Relaxed surfaces of Ge15Cu3O26 (Pm)

Miller indices refer to the conventional cell with roughly a = 4.4 Å, b = 2.9 Å, c = 35.5 Å, beta = 87.4°. A slab's termination, or an adsorbate's site, needn't be the most stable one. Unless it was free, the lattice is the bulk crystal's, which may come from another functional.

A (001) slab (3 Cu, 15 Ge and 26 O atoms), relaxed in r2SCAN with the first 34 atoms held:
44
Lattice="2.8828 0 0 0 4.4047 0 0 0 47.1575" pbc="T T F"
Ge 0 4.356 11.369
O 1.441 3.446 12.178
O 0 1.288 12.731
Ge 1.441 2.152 13.61
O 0 3.029 14.431
O 1.441 0.814 14.943
Ge 0 4.363 15.815
O 1.441 3.498 16.646
O 0 1.302 17.151
Ge 1.441 2.156 18.019
O 0 3.019 18.858
O 1.441 0.812 19.36
Ge 0 4.362 20.223
O 1.441 3.501 21.067
O 0 1.302 21.568
Ge 1.441 2.158 22.427
O 0 3.017 23.276
O 1.441 0.813 23.775
Ge 0 4.361 24.63
O 1.441 3.503 25.483
O 0 1.3 25.983
Ge 1.441 2.159 26.833
O 0 3.015 27.691
O 1.441 0.815 28.191
Ge 0 4.36 29.037
O 1.441 3.505 29.899
O 0 1.298 30.399
Ge 1.441 2.16 31.24
O 0 3.014 32.107
O 1.441 0.818 32.609
Ge 0 4.359 33.444
O 1.441 3.506 34.316
O 0 1.295 34.821
Ge 1.441 2.162 35.649
Ge 0 3.142 6.932
Cu 1.441 0.879 7.139
Cu 1.441 2.619 8.945
Cu 0 0.4 9.114
O 0 3.031 36.491
O 1.441 0.838 37.026
Ge 0 4.356 37.856
O 1.441 3.464 38.681
O 0 1.2 39.304
Ge 1.441 2.155 40.108
